Relaxed point defects in SrZn2P2 (P-3m1)

Each is one defect in a periodic cell, named by the atoms that it adds and removes. Nearby atoms may have rearranged, and its site needn't be the most stable one. Unless it was free, the lattice is the bulk crystal's, which may come from another functional.

P in place of one Sr atom (P21Sr9Zn20, charge +3), relaxed in r2SCAN:
50
Lattice="-6.12 -3.5334 -7.1024 -10.1999 3.5334 0 4.08 7.0667 -7.1024" pbc="T T T"
P -3.806 4.57 -12.499
P -8.224 4.706 -12.308
Zn -10.166 5.97 -11.626
Zn -4.23 2.294 -11.455
Zn -6.524 6.108 -11.503
Zn -10.18 1.163 -9.757
Zn -0.27 4.54 -9.824
Zn -8.193 4.639 -9.772
Zn -6.177 1.135 -9.743
Zn -12.285 4.724 -9.713
Zn -4.029 4.659 -9.71
Zn -6.003 8.275 -9.681
P -12.269 2.376 -9.196
P -6.076 5.844 -9.205
P -6.115 -1.15 -9.07
P -8.171 2.34 -9.093
P -4.086 2.342 -9.093
P -10.212 5.831 -9.121
P -2.048 5.896 -9.109
P 2.538 6.168 -8.542
Sr -12.304 0.007 -7.174
Sr -4.115 7.089 -7.174
Sr -4.128 -0.054 -7.123
Sr -8.168 0.001 -7.14
Sr -10.201 3.517 -7.141
Sr -6.138 3.521 -7.14
Sr -2.04 3.504 -7.08
Sr -8.185 7.01 -7.13
Sr -0.045 7.085 -7.118
P 3.344 6.638 -6.621
P -6.152 8.529 -5.398
P -6.11 1.186 -5.213
P -8.191 4.691 -5.209
P -4.065 4.716 -5.201
P -0.021 4.72 -5.193
P -10.215 1.236 -5.099
P -2.026 1.179 -5.055
P -14.192 1.243 -5.032
Zn -12.198 2.408 -4.632
Zn -6.018 -1.111 -4.511
Zn -4.081 2.348 -4.468
Zn -8.089 2.366 -4.465
Zn -2.05 5.878 -4.468
Zn 0.038 2.381 -4.421
Zn -6.142 5.485 -4.415
Zn -6.109 1.194 -2.705
Zn -2.001 1.267 -2.561
Zn -8.273 4.663 -2.596
P -8.101 2.345 -2.021
P -4.086 2.354 -1.985

P in place of one Sr atom (P21Sr9Zn20, charge -1), relaxed in r2SCAN:
50
Lattice="-6.12 -3.5334 -7.1024 -10.1999 3.5334 0 4.08 7.0667 -7.1024" pbc="T T T"
P -8.079 4.67 -12.257
P -3.993 4.559 -12.158
Zn -4.051 2.22 -11.577
Zn -10.19 5.746 -11.561
Zn -6.11 5.957 -11.564
Zn -6.138 1.158 -9.821
Zn -10.22 1.152 -9.733
Zn -12.259 4.638 -9.736
Zn -8.166 4.67 -9.727
Zn -4.055 4.662 -9.68
Zn -0.027 4.672 -9.746
Zn -6.12 8.284 -9.721
P 2.014 5.858 -9.178
P -12.27 2.286 -9.05
P -8.161 2.311 -9.095
P -4.094 2.299 -9.057
P -10.203 5.844 -9.066
P -6.098 5.867 -9.111
P -2.045 5.898 -9.037
Sr 0.109 7.055 -7.15
Sr -12.296 -0.052 -7.12
Sr -8.034 -0.135 -7.126
Sr -4.219 -0.141 -7.128
Sr -10.206 3.496 -7.139
Sr -6.111 3.513 -7.128
Sr -2.058 3.487 -7.136
Sr -8.098 7.119 -7.149
Sr -4.114 7.136 -7.104
P -6.173 -2.52 -6.29
P 0.014 4.703 -5.265
P -10.199 1.168 -5.205
P -2.065 1.152 -5.239
P -8.151 4.712 -5.232
P -4.063 4.71 -5.164
P -14.423 0.997 -5.136
P -6.112 1.259 -5.141
P -6.104 8.172 -5.111
Zn 0.017 2.363 -4.598
Zn -12.219 2.399 -4.493
Zn -8.164 2.397 -4.468
Zn -4.03 2.369 -4.49
Zn -6.125 5.856 -4.478
Zn -2.001 5.856 -4.517
Zn -6.088 -0.956 -4.328
Zn -2.008 1.147 -2.672
Zn -6.16 1.255 -2.593
Zn -8.218 4.674 -2.638
P -0.013 2.367 -2.198
P -4.066 2.332 -1.979
P -8.192 2.359 -1.986

P in place of one Sr atom (P21Sr9Zn20, charge -3), loosely relaxed in r2SCAN:
50
Lattice="-6.12 -3.5334 -7.1024 -10.1999 3.5334 0 4.08 7.0667 -7.1024" pbc="T T T"
Zn -3.897 2.503 -12.322
P -8.168 4.746 -12.189
P -12.208 4.654 -12.077
P -4.093 4.811 -11.975
Zn -10.24 5.918 -11.563
Zn -6.131 5.907 -11.535
Zn -5.986 1.27 -9.806
Zn -6.067 8.131 -9.803
Zn -10.19 1.163 -9.696
Zn -12.335 4.692 -9.682
Zn -8.194 4.711 -9.669
Zn -0.099 4.667 -9.696
Zn -4.107 4.623 -9.615
P -8.14 9.225 -9.294
P -8.137 2.328 -9.058
P -12.251 2.277 -9.005
P -6.135 5.847 -8.968
P -10.235 5.859 -9.005
P -2.087 5.9 -8.985
P -4.066 2.342 -8.877
P 2.768 6.804 -7.522
Sr -8.051 -0.224 -7.093
Sr -4.09 -0.079 -7.091
Sr -12.351 -0.024 -7.094
Sr -10.186 3.529 -7.118
Sr -6.104 3.516 -7.068
Sr -2.036 3.546 -7.066
Sr -0.034 7.115 -7.126
Sr -8.114 7.184 -7.149
Sr -4.15 7.152 -7.065
P -10.149 1.154 -5.246
P -6.075 1.168 -5.164
P -1.991 1.205 -5.196
P -8.14 4.733 -5.174
P 0.06 4.802 -5.187
P -14.257 1.196 -5.062
P -4.055 4.736 -5.108
Zn -12.167 2.419 -4.581
Zn -4.009 2.344 -4.486
Zn -8.119 2.357 -4.512
Zn 0.031 2.426 -4.528
Zn -1.994 5.909 -4.464
Zn -6.09 -1.188 -4.444
Zn -6.123 5.863 -4.414
Zn -6.179 1.157 -2.651
Zn -8.228 4.67 -2.598
Zn -1.958 1.189 -2.339
P 0.059 2.474 -2.102
P -8.192 2.315 -2.035
P -4.098 2.334 -2.002

P in place of one Sr atom (P21Sr9Zn20, charge -2, atomic moments summing to 0.5 μB), relaxed in r2SCAN:
50
Lattice="-6.12 -3.5334 -7.1024 -10.1999 3.5334 0 4.08 7.0667 -7.1024" pbc="T T T"
P -8.149 4.734 -12.213
Zn -3.962 2.435 -12.103
P -12.187 4.661 -12.062
P -4.085 4.805 -12.075
Zn -10.207 5.909 -11.548
Zn -6.122 5.911 -11.548
Zn -6.047 1.207 -9.764
Zn -6.07 8.214 -9.805
Zn -10.21 1.172 -9.701
Zn -12.33 4.72 -9.653
Zn -8.2 4.719 -9.695
Zn -4.109 4.662 -9.661
Zn -0.087 4.675 -9.675
P 2.026 5.864 -9.22
P -8.156 2.341 -9.059
P -12.264 2.308 -9
P -10.232 5.873 -8.998
P -6.16 5.91 -9.016
P -2.081 5.908 -8.987
P -4.103 2.35 -8.918
P 3.013 6.462 -7.376
Sr -8.083 -0.121 -7.123
Sr -4.122 -0.082 -7.099
Sr -12.342 -0.034 -7.1
Sr -10.183 3.535 -7.12
Sr -6.107 3.538 -7.089
Sr -2.055 3.556 -7.078
Sr -8.148 7.122 -7.095
Sr 0.054 7.093 -7.117
Sr -4.155 7.184 -7.075
P -10.15 1.168 -5.234
P -6.078 1.176 -5.179
P -1.996 1.195 -5.196
P -8.135 4.729 -5.161
P 0.03 4.772 -5.154
P -4.063 4.736 -5.114
P -14.235 1.197 -5.025
Zn -12.147 2.369 -4.6
Zn -6.092 -1.185 -4.452
Zn -8.103 2.362 -4.512
Zn -4.045 2.36 -4.509
Zn 0.051 2.41 -4.501
Zn -2.011 5.913 -4.464
Zn -6.119 5.866 -4.406
Zn -6.154 1.161 -2.661
Zn -2.009 1.233 -2.701
Zn -8.226 4.677 -2.586
P -8.162 2.331 -2.047
P -4.083 2.335 -1.991
P 0.002 2.388 -2.046

P in place of one Zn atom (P21Sr10Zn19, charge +3), relaxed in r2SCAN:
50
Lattice="-6.12 -3.5334 -7.1024 -10.1999 3.5334 0 4.08 7.0667 -7.1024" pbc="T T T"
P -8.122 4.749 -12.268
P -3.903 4.818 -12.181
Zn -3.995 2.297 -11.551
Zn -10.22 5.808 -11.519
Zn -6.146 5.972 -11.517
Zn -10.218 1.205 -9.752
Zn -6.15 1.168 -9.755
Zn -4.208 4.631 -9.682
Zn 0.12 4.615 -9.658
Zn -12.245 4.684 -9.741
Zn -8.165 4.68 -9.726
Zn -6.13 8.213 -9.714
P -2.04 5.879 -9.368
P -6.132 -1.177 -9.07
P -8.169 2.349 -9.089
P -4.085 2.335 -9.086
P -12.243 2.351 -9.08
P -10.197 5.857 -9.073
P -6.136 5.864 -9.053
P 2.042 5.879 -9.062
Sr -8.196 0.042 -7.176
Sr -4.039 0.026 -7.183
Sr -12.259 0.043 -7.119
Sr -10.193 3.532 -7.111
Sr -6.127 3.495 -7.11
Sr -2.026 3.509 -7.115
Sr -8.15 7.037 -7.079
Sr -4.093 7.061 -7.104
Sr 0.048 7.097 -7.126
P -2.011 1.211 -5.161
P -4.07 4.682 -5.169
P 0.04 4.774 -5.173
P -6.086 8.22 -5.161
P -4.259 -2.232 -5.069
P -6.12 0.977 -5.064
P -10.257 1.2 -5.139
P -8.124 4.667 -5.137
P -6.101 -1.167 -4.464
Zn 0.054 2.372 -4.474
Zn -6.095 5.854 -4.477
Zn -2.02 5.895 -4.477
Zn -8.263 2.349 -4.405
Zn -3.965 2.365 -4.422
Zn -12.2 2.474 -4.41
Zn -2.03 1.191 -2.639
Zn -6.133 1.312 -2.563
Zn -8.169 4.733 -2.64
P -8.173 2.353 -1.951
P -4.086 2.367 -1.966
Sr -10.199 3.497 -0.065

Sr in place of one P atom (P19Sr11Zn20, charge +1), loosely relaxed in r2SCAN:
50
Lattice="-6.12 -3.5334 -7.1024 -10.1999 3.5334 0 4.08 7.0667 -7.1024" pbc="T T T"
P -12.287 4.75 -12.232
P -8.215 4.79 -12.188
P -4.038 4.833 -12.05
Zn -10.299 5.917 -11.622
Zn -4.099 2.425 -11.484
Zn -6.097 5.978 -11.516
Zn -8.389 7.159 -10.111
Zn -6.183 1.143 -9.708
Zn -10.269 1.182 -9.686
Zn -8.257 4.525 -9.702
Zn -12.319 4.687 -9.706
Zn -6.117 8.447 -9.658
Sr -0.977 4.961 -9.552
Zn -4.118 4.861 -9.452
P -4.151 2.31 -9.075
P -6.356 6.03 -9.088
P -6.195 -1.189 -9.041
P -8.19 2.31 -9.015
P -12.286 2.356 -9.03
P -10.231 5.813 -9.021
P 1.906 5.928 -8.971
Sr -4.121 0.047 -7.158
Sr -6.148 -3.507 -7.097
Sr -12.289 0.035 -7.108
Sr -8.236 0.071 -7.106
Sr -6.152 3.663 -7.136
Sr -4.117 7.09 -7.133
Sr -10.256 3.536 -7.042
Sr -2.262 3.416 -6.878
Sr -8.244 7.119 -6.938
Sr 0.063 7.281 -6.886
P -14.352 1.269 -5.193
P -6.157 1.36 -5.248
P -10.277 1.249 -5.072
P -2.112 1.204 -5.071
P -8.22 4.76 -5.101
P -4.15 4.777 -5.069
P -0.084 4.802 -5.149
Zn -6.191 -0.888 -4.795
Zn -12.339 2.441 -4.439
Zn -8.17 2.421 -4.435
Zn -4.168 2.408 -4.375
Zn -0.053 2.392 -4.416
Zn -6.176 5.928 -4.424
Zn -2.108 5.916 -4.437
Zn -6.152 0.93 -2.612
Zn -2.129 1.22 -2.564
Zn -8.219 4.718 -2.595
P -8.161 2.359 -1.957
P -4.149 2.372 -1.921

Sr in place of one P atom (P19Sr11Zn20, charge +3), loosely relaxed in r2SCAN:
50
Lattice="-6.12 -3.5334 -7.1024 -10.1999 3.5334 0 4.08 7.0667 -7.1024" pbc="T T T"
P -12.205 4.694 -12.158
P -8.1 4.671 -12.185
P -3.976 4.662 -12.143
Zn -4.019 2.194 -11.565
Zn -6.166 5.877 -11.63
Zn -10.138 5.906 -11.466
Sr -3.593 6.772 -10.022
Zn -4.853 4.101 -9.949
Zn -6.134 1.069 -9.691
Zn -10.097 1.237 -9.66
Zn -12.193 4.686 -9.667
Zn -8.218 4.691 -9.663
Zn -0.287 4.836 -9.672
Zn -6.301 8.286 -9.709
P -6.102 -1.239 -9.009
P -4.096 2.208 -8.972
P -12.174 2.323 -9.019
P -8.081 2.367 -8.994
P -6.146 5.846 -8.968
P -10.21 5.925 -9.036
P 1.951 5.864 -9.035
Sr -3.988 -0.072 -7.087
Sr -12.127 -0.025 -7.054
Sr -8.046 0.015 -7.065
Sr -10.146 3.533 -7.088
Sr -2.005 3.508 -7.088
Sr -8.18 7.049 -7.055
Sr 0.032 7.038 -7.079
Sr -6.098 10.541 -7.099
Sr -6.056 3.489 -6.973
Sr -4.146 7.098 -6.762
P -14.091 1.067 -5.228
P -10.101 1.148 -5.051
P -1.939 1.136 -5.132
P -8.094 4.713 -5.081
P -3.989 4.681 -5.08
P 0.039 4.681 -5.105
P -5.992 1.09 -5.013
Zn -5.75 -1.387 -4.603
Zn -3.839 2.349 -4.46
Zn -8.164 2.434 -4.505
Zn -12.21 2.338 -4.419
Zn 0.054 2.33 -4.425
Zn -6.054 5.85 -4.369
Zn -1.947 5.851 -4.388
Zn -5.957 2.108 -2.858
Zn -1.974 1.123 -2.627
Zn -8.132 4.76 -2.579
P -8.13 2.366 -1.884
P -3.931 2.42 -1.893

Sr in place of one P atom (P19Sr11Zn20, charge +5), loosely relaxed in r2SCAN:
50
Lattice="-6.12 -3.5334 -7.1024 -10.1999 3.5334 0 4.08 7.0667 -7.1024" pbc="T T T"
P -8.215 4.687 -12.193
P -4.154 4.689 -12.104
Zn -4.088 2.226 -11.49
Zn -10.298 5.708 -11.55
Zn -6.242 5.921 -11.502
Zn -9.501 7.648 -9.936
Zn -4.559 4.43 -9.795
Zn -10.213 1.273 -9.72
Zn -12.289 4.643 -9.732
Zn -8.181 4.626 -9.668
Zn -6.108 8.188 -9.73
Zn -6.181 1.158 -9.649
P -12.265 2.324 -9.016
P -8.172 2.339 -9.01
P -4.084 2.321 -8.987
P -10.232 5.75 -8.989
P 2.023 5.817 -8.991
P -6.166 5.887 -8.987
P -6.12 -1.158 -8.895
Sr -4.039 0 -7.111
Sr -8.25 0.062 -7.107
Sr -10.209 3.487 -7.058
Sr -6.173 10.505 -7.058
Sr -12.313 -0.019 -7.024
Sr -2.041 3.434 -6.993
Sr -6.173 3.539 -7.036
Sr -8.223 6.985 -6.981
Sr -4.185 7.078 -7.008
Sr 0.051 7.088 -6.777
P -10.244 1.137 -5.111
P -6.187 1.16 -5.058
P -4.093 4.74 -5.133
P -0.04 4.674 -5.055
P -6.181 8.181 -5.108
Zn -6.294 -1.246 -4.975
P -14.371 1.141 -5.042
P -2.088 1.145 -4.998
P -8.212 4.68 -5.041
Zn -12.139 2.332 -4.528
Zn -8.337 2.381 -4.459
Zn -4.021 2.497 -4.51
Zn 0.019 2.344 -4.363
Zn -6.163 5.842 -4.399
Zn -2.056 5.865 -4.388
Sr -4.495 -0.218 -3.052
Zn -6.261 2.125 -2.856
Zn -1.882 1.272 -2.567
Zn -8.218 4.743 -2.548
P -8.27 2.375 -1.873
P -4.123 2.397 -1.9

Sr in place of one P atom (P19Sr11Zn20, charge -1), loosely relaxed in r2SCAN:
50
Lattice="-6.12 -3.5334 -7.1024 -10.1999 3.5334 0 4.08 7.0667 -7.1024" pbc="T T T"
P -8.238 4.747 -12.142
P -4.075 4.783 -12.143
Zn -10.353 5.945 -11.595
Zn -4.117 2.403 -11.534
Zn -6.095 5.936 -11.518
Zn -8.36 7.135 -10.324
Zn -10.266 1.209 -9.686
Zn -6.194 1.174 -9.74
Zn -12.362 4.641 -9.691
Zn -8.3 4.607 -9.639
Sr -0.773 5.165 -9.616
Zn -6.114 8.424 -9.632
Zn -3.946 4.816 -9.454
P -6.171 -1.137 -9.082
P -4.195 2.314 -9.118
P -6.286 5.996 -9.089
P -12.317 2.314 -9.049
P -8.207 2.35 -9.038
P -10.373 5.839 -9.036
P 1.979 6.035 -9.001
Sr -4.116 0.058 -7.183
Sr -4.069 7.05 -7.169
Sr -12.28 -0.012 -7.082
Sr -8.234 0.088 -7.127
Sr -10.274 3.546 -7.073
Sr -6.148 3.625 -7.136
Sr -8.243 7.111 -7.075
Sr -2.235 3.425 -6.988
Sr 0 7.265 -6.931
P -14.386 1.261 -5.305
P -0.089 4.78 -5.196
P -6.189 8.254 -5.161
P -10.261 1.239 -5.085
P -2.096 1.208 -5.084
P -6.152 1.271 -5.141
P -4.152 4.738 -5.091
P -8.208 4.757 -5.143
Zn -6.215 -1.02 -5.027
Zn -12.34 2.411 -4.468
Zn -0.047 2.406 -4.463
Zn -6.183 5.921 -4.455
Zn -2.115 5.901 -4.458
Zn -8.167 2.407 -4.437
Zn -4.155 2.374 -4.377
Zn -2.083 1.279 -2.551
Zn -8.224 4.722 -2.625
Zn -6.13 0.987 -2.344
P -8.176 2.418 -1.971
P -4.096 2.445 -1.926
Sr -0.042 0.017 -0.042

Sr in place of one P atom (P19Sr11Zn20, charge -3), loosely relaxed in r2SCAN:
50
Lattice="-6.12 -3.5334 -7.1024 -10.1999 3.5334 0 4.08 7.0667 -7.1024" pbc="T T T"
P -8.112 4.657 -12.339
P -12.307 4.779 -12.258
P -3.913 4.851 -12.077
Zn -10.15 5.919 -11.622
Zn -6.05 5.91 -11.571
Zn -4.083 2.462 -11.529
Zn -1.967 5.984 -10.87
Zn -6.199 1.11 -9.758
Zn -10.183 1.158 -9.795
Zn -12.328 4.559 -9.751
Zn -8.232 4.653 -9.789
Zn -6.151 8.32 -9.809
Zn -0.174 4.708 -9.487
Zn -3.993 4.749 -9.414
P -10.264 5.688 -9.182
P -6.323 5.936 -9.171
P -12.266 2.221 -9.132
P -4.189 2.182 -9.13
P 2.101 5.938 -9.1
P -8.168 2.332 -9.049
Sr -1.992 5.968 -7.487
Sr -2.086 3.053 -7.262
Sr -12.242 -0.127 -7.162
Sr -10.206 3.448 -7.161
Sr -6.066 3.608 -7.173
Sr -8.349 7.112 -7.233
Sr -4.521 7.26 -7.193
Sr -6.059 -3.432 -7.108
Sr -4.111 -0.109 -7.095
Sr -8.05 0.075 -7.068
Sr 0.481 7.333 -6.989
P -3.999 4.788 -5.254
P -2.015 1.114 -5.166
P -10.129 1.177 -5.207
P -6.035 1.234 -5.227
P -8.156 4.754 -5.229
P -0.052 4.79 -5.246
P -14.256 1.17 -5.106
Zn 0.007 2.397 -4.576
Zn -12.219 2.26 -4.524
Zn -8.039 2.356 -4.537
Zn -4.079 2.389 -4.543
Zn -6.105 5.906 -4.539
Zn -2.001 5.928 -4.385
Zn -2.041 1.161 -2.687
Zn -8.239 4.694 -2.715
Zn -6.135 1.084 -2.425
P -8.207 2.413 -2.064
P -0.035 2.347 -2.045
P -4.011 2.404 -2.027

Sr in place of one P atom (P19Sr11Zn20, charge +2, atomic moments summing to 0.3 μB), loosely relaxed in r2SCAN:
50
Lattice="-6.12 -3.5334 -7.1024 -10.1999 3.5334 0 4.08 7.0667 -7.1024" pbc="T T T"
P -12.216 4.708 -12.153
P -8.098 4.69 -12.145
P -3.996 4.666 -12.135
Zn -4.032 2.212 -11.577
Zn -6.139 5.892 -11.636
Zn -10.131 5.937 -11.473
Zn -4.886 4.101 -9.954
Sr -3.458 6.674 -9.886
Zn -6.15 1.076 -9.686
Zn -10.103 1.239 -9.655
Zn -12.193 4.692 -9.668
Zn -8.207 4.707 -9.658
Zn -0.301 4.826 -9.705
Zn -6.258 8.259 -9.733
P 1.972 5.847 -9.063
P -6.111 -1.228 -9.011
P -4.109 2.21 -8.974
P -12.189 2.33 -9.019
P -8.089 2.367 -8.98
P -10.21 5.931 -9.037
P -6.136 5.854 -8.961
Sr -12.097 -0.056 -7.079
Sr -3.996 -0.068 -7.088
Sr -10.154 3.549 -7.087
Sr -2.024 3.546 -7.106
Sr -8.175 7.046 -7.058
Sr -0.006 7.036 -7.112
Sr -6.113 10.55 -7.11
Sr -8.048 0.001 -7.033
Sr -6.064 3.498 -6.962
Sr -4.145 7.131 -6.723
P -14.073 1.051 -5.341
P -1.947 1.145 -5.143
P -10.113 1.161 -5.083
P -8.106 4.706 -5.085
P 0.03 4.68 -5.105
P -5.993 1.079 -4.989
P -4.002 4.692 -5.048
Zn -5.705 -1.43 -4.565
Zn -12.221 2.321 -4.453
Zn -3.858 2.347 -4.472
Zn -8.158 2.41 -4.478
Zn 0.048 2.332 -4.433
Zn -6.069 5.859 -4.369
Zn -1.952 5.867 -4.388
Zn -5.956 2.083 -2.827
Zn -1.975 1.114 -2.635
Zn -8.143 4.759 -2.579
P -8.129 2.378 -1.907
P -3.913 2.424 -1.897

Sr in place of one P atom (P19Sr11Zn20, charge +4, atomic moments summing to 0.2 μB), loosely relaxed in r2SCAN:
50
Lattice="-6.12 -3.5334 -7.1024 -10.1999 3.5334 0 4.08 7.0667 -7.1024" pbc="T T T"
P -12.222 4.677 -12.166
P -8.118 4.679 -12.176
P -4.003 4.673 -12.145
Zn -4.03 2.186 -11.557
Zn -6.189 5.896 -11.601
Zn -10.177 5.821 -11.504
Sr -3.529 6.755 -10.001
Zn -4.839 4.113 -9.934
Zn 0.215 4.542 -9.792
Zn -6.153 1.081 -9.677
Zn -10.119 1.245 -9.654
Zn -12.222 4.667 -9.695
Zn -8.188 4.668 -9.667
Zn -6.258 8.277 -9.704
P -6.111 -1.227 -8.967
P -4.092 2.217 -8.978
P -12.192 2.326 -9.006
P -8.099 2.366 -8.984
P -10.208 5.863 -9.019
P -6.129 5.855 -8.978
P 1.999 5.885 -9.011
Sr -8.111 0.034 -7.077
Sr -3.958 -0.03 -7.102
Sr -10.148 3.528 -7.068
Sr -2.013 3.506 -7.065
Sr 0.028 7.067 -7.05
Sr -6.111 10.512 -7.102
Sr -12.156 -0.015 -7.034
Sr -6.069 3.504 -6.973
Sr -8.173 7.027 -7.027
Sr -4.159 7.08 -6.744
P -14.147 1.108 -5.099
P -10.13 1.162 -5.05
P -1.938 1.168 -5.123
P -8.107 4.714 -5.067
P -4.003 4.68 -5.059
P 0.03 4.689 -5.094
P -6.015 1.114 -5.021
Zn -5.883 -1.313 -4.925
Zn -8.197 2.448 -4.489
Zn -3.848 2.358 -4.456
Zn 0.064 2.348 -4.41
Zn -12.157 2.404 -4.444
Zn -6.065 5.837 -4.362
Zn -1.962 5.849 -4.376
Zn -5.975 2.145 -2.855
Zn -1.981 1.165 -2.637
Zn -8.154 4.769 -2.575
P -8.138 2.363 -1.881
P -3.957 2.419 -1.883

Sr in place of one P atom (P19Sr11Zn20, charge -2, atomic moments summing to 0.4 μB), loosely relaxed in r2SCAN:
50
Lattice="-6.12 -3.5334 -7.1024 -10.1999 3.5334 0 4.08 7.0667 -7.1024" pbc="T T T"
P -8.112 4.656 -12.35
P -3.908 4.843 -12.076
Zn -10.163 5.899 -11.633
Zn -6.047 5.911 -11.564
Zn -4.086 2.452 -11.526
Zn -1.964 5.959 -10.899
Zn -6.191 1.106 -9.767
Zn -10.185 1.17 -9.783
Zn -12.325 4.578 -9.77
Zn -8.224 4.658 -9.785
Zn -6.157 8.314 -9.809
Zn -0.157 4.68 -9.564
Zn -4.008 4.75 -9.421
P -10.249 5.71 -9.178
P -6.311 5.925 -9.162
P -4.188 2.183 -9.125
P -12.264 2.257 -9.13
P -8.159 2.332 -9.06
P 2.074 5.917 -9.096
Sr -1.976 5.95 -7.5
Sr -2.1 3.086 -7.252
Sr -12.228 -0.106 -7.159
Sr -10.205 3.468 -7.158
Sr -6.054 3.601 -7.162
Sr -8.315 7.111 -7.217
Sr -4.509 7.259 -7.207
Sr -6.068 -3.475 -7.109
Sr -4.11 -0.082 -7.092
Sr -8.072 0.065 -7.069
Sr 0.481 7.348 -7.001
P -2.023 1.117 -5.159
P -10.147 1.182 -5.205
P -6.056 1.229 -5.181
P -8.156 4.752 -5.226
P -3.997 4.785 -5.247
P -0.046 4.78 -5.249
P -6.191 8.296 -5.161
P -14.248 1.162 -5.121
Zn 0.006 2.385 -4.559
Zn -12.22 2.277 -4.51
Zn -8.065 2.369 -4.52
Zn -4.081 2.391 -4.513
Zn -6.105 5.896 -4.54
Zn -2 5.922 -4.381
Zn -2.053 1.156 -2.682
Zn -8.23 4.71 -2.702
Zn -6.127 1.092 -2.471
P -8.203 2.425 -2.052
P -0.041 2.34 -2.036
P -4.016 2.411 -2.019

Zn in place of one P atom (P19Sr10Zn21, charge +1), loosely relaxed in r2SCAN:
50
Lattice="-6.12 -3.5334 -7.1024 -10.1999 3.5334 0 4.08 7.0667 -7.1024" pbc="T T T"
P -4.097 4.696 -12.265
P -8.142 4.725 -12.223
Zn -4.083 2.318 -11.583
Zn -10.202 5.837 -11.593
Zn -6.101 5.915 -11.572
Zn 0.145 4.552 -9.83
Zn -6.166 1.14 -9.749
Zn -10.183 1.244 -9.719
Zn -4.046 4.557 -9.749
Zn -12.258 4.675 -9.739
Zn -8.096 4.706 -9.738
Zn -6.111 8.23 -9.745
Zn -2.09 6.013 -9.245
P -4.114 2.269 -9.083
P -12.242 2.35 -9.055
P -8.14 2.389 -9.058
P -10.203 5.873 -9.075
P -6.044 5.877 -9.072
P 1.98 5.883 -9.094
Sr -12.23 0.004 -7.093
Sr -4.075 0.006 -7.124
Sr -8.154 0.05 -7.119
Sr -10.193 3.536 -7.095
Sr -6.085 3.519 -7.078
Sr -2.074 3.47 -7.089
Sr -8.164 7.053 -7.106
Sr -4.087 7.11 -7.076
Sr 0.006 7.122 -7.078
Sr -6.149 10.574 -7.14
P -2.04 1.192 -5.151
P -0.005 4.718 -5.176
P -14.308 1.178 -5.119
P -10.197 1.199 -5.131
P -8.144 4.711 -5.139
P -4.06 4.717 -5.146
P -6.123 8.236 -5.149
P -6.11 1.113 -4.998
Zn -6.162 -1.236 -4.739
Zn -12.216 2.393 -4.495
Zn 0.017 2.355 -4.473
Zn -6.106 5.877 -4.461
Zn -2.025 5.892 -4.469
Zn -8.141 2.359 -4.432
Zn -4.064 2.361 -4.431
Zn -2.07 1.202 -2.642
Zn -8.189 4.738 -2.628
Zn -6.063 1.319 -2.424
P -0.028 2.341 -1.963
P -8.205 2.402 -1.956
P -4.028 2.47 -1.947

Zn in place of one P atom (P19Sr10Zn21, charge +3), relaxed in r2SCAN:
50
Lattice="-6.12 -3.5334 -7.1024 -10.1999 3.5334 0 4.08 7.0667 -7.1024" pbc="T T T"
P -12.239 4.708 -12.228
P -8.139 4.717 -12.243
P -4.064 4.74 -12.156
Zn -4.059 2.296 -11.561
Zn -10.196 5.831 -11.579
Zn -6.16 5.957 -11.573
Zn -4.416 4.52 -9.799
Zn 0.319 4.509 -9.819
Zn -6.122 8.236 -9.762
Zn -6.159 1.137 -9.734
Zn -10.206 1.216 -9.731
Zn -12.237 4.693 -9.736
Zn -8.132 4.668 -9.741
Zn -2.063 5.841 -9.417
P -12.238 2.352 -9.053
P -8.151 2.351 -9.06
P -10.192 5.864 -9.063
P -6.131 -1.195 -9.019
P -4.072 2.338 -9.045
P -6.13 5.913 -9.04
P 2.032 5.885 -9.043
Sr -12.243 -0.002 -7.095
Sr -8.182 0.048 -7.131
Sr -4.034 0.017 -7.136
Sr -10.184 3.533 -7.097
Sr -6.115 3.536 -7.068
Sr -8.177 7.049 -7.054
Sr -6.108 10.56 -7.117
Sr -2.027 3.47 -7.016
Sr -4.13 7.088 -7.013
Sr 0.055 7.101 -7.023
P -14.295 1.201 -5.072
P -10.216 1.202 -5.139
P -6.109 1.163 -5.065
P -2.009 1.187 -5.132
P -8.146 4.71 -5.112
P -4.06 4.716 -5.134
P 0.011 4.725 -5.129
Zn -6.104 -1.166 -4.845
Zn -12.2 2.41 -4.476
Zn -8.213 2.379 -4.483
Zn -3.99 2.381 -4.47
Zn -2.023 5.889 -4.459
Zn 0.033 2.351 -4.438
Zn -6.109 5.88 -4.443
Zn -6.122 1.565 -2.732
Zn -2.03 1.174 -2.648
Zn -8.166 4.735 -2.628
P -4.067 2.353 -1.952
P -8.191 2.33 -1.947

Zn in place of one P atom (P19Sr10Zn21, charge -1), loosely relaxed in r2SCAN:
50
Lattice="-6.12 -3.5334 -7.1024 -10.1999 3.5334 0 4.08 7.0667 -7.1024" pbc="T T T"
P -8.121 4.708 -12.24
P -3.997 4.755 -12.141
Zn -4.067 2.392 -11.556
Zn -10.169 5.893 -11.59
Zn -6.073 5.889 -11.525
Zn -0.102 4.723 -9.79
Zn -6.175 1.138 -9.74
Zn -10.179 1.196 -9.733
Zn -12.273 4.688 -9.738
Zn -8.218 4.7 -9.72
Zn -6.121 8.265 -9.721
Zn -4.155 4.664 -9.516
Zn -2.134 5.917 -9.162
P -12.243 2.339 -9.081
P -4.16 2.261 -9.077
P -8.158 2.359 -9.058
P -10.237 5.859 -9.109
P 2.036 5.878 -9.109
P -6.224 5.89 -9.049
Sr -2.062 3.515 -7.164
Sr -12.189 -0.047 -7.131
Sr -8.124 0.016 -7.085
Sr -4.073 -0.019 -7.137
Sr -10.184 3.539 -7.117
Sr -6.116 3.526 -7.078
Sr -8.211 7.074 -7.133
Sr -4.106 7.094 -7.122
Sr 0.014 7.075 -7.144
P -14.179 1.14 -5.273
P -2.02 1.186 -5.172
P -8.143 4.717 -5.152
P 0.004 4.732 -5.173
P -6.122 8.265 -5.159
P -6.067 1.137 -5.066
P -10.154 1.18 -5.146
P -4.059 4.717 -5.134
Zn -5.926 -1.23 -4.617
Zn -4.057 2.35 -4.456
Zn -12.195 2.352 -4.498
Zn 0.015 2.366 -4.492
Zn -6.102 5.906 -4.486
Zn -2.018 5.902 -4.486
Zn -8.106 2.339 -4.43
Zn -2.048 1.164 -2.646
Zn -8.198 4.731 -2.63
Zn -6.105 1.211 -2.421
P -0.033 2.348 -1.984
P -8.183 2.425 -1.962
P -4.016 2.412 -1.961
Sr -10.213 3.526 -0.037
